Relaxed structures: C2/m TaTe2(20-1) on Im-3m W(100)

2 cells of TaTe2(20-1) on 7 of W(100), with [010] along [02-1]; the film is strained by +2.7% and −4.3% in the plane and +1.3% along its normal. The learned potential PET-MAD placed the film on the substrate, for up to three pairs of terminations. DFT then relaxed up to 6 Å on each side of the interface, with the rest of the substrate held and the rest of the film rigid, and the same atoms of each slab alone.

The interface (12 Ta, 24 Te and 56 W atoms), relaxed in r2SCAN+rVV10:
92
Lattice="3.1589 6.3177 0 -9.4765 3.1589 0 0 0 38.4" pbc="T T F"
W -4.732 1.579 7.34
W -1.573 1.579 7.34
W -7.891 4.738 7.34
W -4.732 4.738 7.34
W -1.573 4.738 7.34
W 1.586 4.738 7.34
W -4.732 7.897 7.34
W -9.474 3.159 8.735
W -6.315 3.159 8.735
W -3.156 3.159 8.735
W 0.002 3.159 8.735
W -6.315 6.318 8.735
W -3.156 6.318 8.735
W 0.002 6.318 8.735
W -4.738 1.579 10.386
W -1.579 1.579 10.386
W -7.897 4.738 10.386
W -4.738 4.738 10.386
W -1.579 4.738 10.386
W 1.58 4.738 10.386
W -4.738 7.897 10.386
W 0 0 11.929
W -6.318 3.159 11.929
W -3.159 3.159 11.929
W 0 3.159 11.929
W -6.318 6.318 11.929
W -3.159 6.318 11.929
W 0 6.318 11.929
W -4.737 1.58 13.533
W -1.583 1.583 13.527
W -7.899 4.735 13.526
W -4.736 4.738 13.533
W -1.579 4.741 13.535
W 1.579 4.735 13.529
W -4.738 7.891 13.529
W -6.318 3.16 15.077
W -3.154 3.165 15.064
W -0.002 3.159 15.084
W -6.323 6.305 15.069
W -3.152 6.309 15.102
W 0.001 6.312 15.083
W 3.151 6.319 15.053
W -4.733 1.579 16.684
W -1.614 1.591 16.685
W -7.927 4.739 16.695
W -4.738 4.734 16.705
W -1.543 4.735 16.728
W 1.608 4.722 16.696
W -4.74 7.878 16.661
W -0.009 0.018 18.085
W -3.188 3.207 18.138
W -6.362 3.078 18.201
W -0.011 3.169 18.225
W -6.29 6.275 18.18
W 0.03 6.286 18.211
W -3.142 6.413 18.318
Te -4.924 7.883 19.926
Te -4.56 1.555 19.971
Te -0.69 1.345 20.399
Te -6.516 4.691 20.535
Te -3.048 4.682 20.543
Te 0.559 4.644 20.592
Ta -6.455 7.101 22.14
Ta -8.164 3.222 22.231
Ta -3.144 7.129 22.247
Ta 0.202 7.223 22.218
Ta -4.772 3.235 22.305
Ta -1.423 3.329 22.282
Te 0.938 2.589 23.588
Te -4.918 5.691 23.864
Te -1.364 5.701 23.915
Te 2.293 5.901 23.85
Te -6.536 2.589 24.332
Te -3.008 2.612 24.374
Te -0.923 1.511 27.089
Te 0.656 4.67 27.089
Te -6.882 4.738 27.157
Te -5.302 7.897 27.157
Te -3.09 4.666 27.642
Te -1.511 7.825 27.642
Ta -0.789 3.43 29.037
Ta 0.791 6.589 29.037
Ta -8.606 3.643 29.085
Ta -5.316 3.821 29.135
Ta -7.027 6.802 29.085
Ta -3.737 6.98 29.135
Te -3.019 2.588 30.565
Te -1.439 5.747 30.565
Te 0.75 2.535 31.035
Te 2.33 5.693 31.035
Te -6.772 2.593 31.073
Te -5.193 5.752 31.073

The strained slab of C2/m TaTe2(20-1) alone (12 Ta and 24 Te atoms), relaxed in r2SCAN+rVV10:
36
Lattice="3.1589 6.3177 0 -9.4765 3.1589 0 0 0 24" pbc="T T F"
Te -4.673 1.589 6.594
Te -6.703 4.688 6.691
Te -5.128 7.884 6.667
Te -3.221 4.814 6.858
Te -0.984 1.576 7.17
Te 0.572 4.762 7.162
Ta -8.203 3.482 8.65
Ta -6.65 6.677 8.607
Ta -5.029 3.434 8.668
Ta -1.577 3.873 8.706
Ta -3.23 7.12 8.662
Ta -0.035 7.069 8.701
Te 0.679 2.638 10.142
Te 2.224 5.817 10.135
Te -5.009 5.733 10.45
Te -3.111 2.682 10.641
Te -1.545 5.862 10.621
Te -6.699 2.632 10.717
Te -1.002 1.486 13.447
Te 0.577 4.645 13.447
Te -6.96 4.714 13.515
Te -5.381 7.872 13.515
Te -3.169 4.642 14
Te -1.59 7.801 14
Ta -0.868 3.406 15.395
Ta -8.685 3.618 15.443
Ta 0.712 6.565 15.395
Ta -7.105 6.777 15.443
Ta -5.395 3.797 15.493
Ta -3.816 6.955 15.493
Te -3.098 2.564 16.923
Te -1.518 5.723 16.923
Te 0.671 2.51 17.393
Te -6.851 2.568 17.43
Te -5.272 5.727 17.43
Te 2.251 5.669 17.393
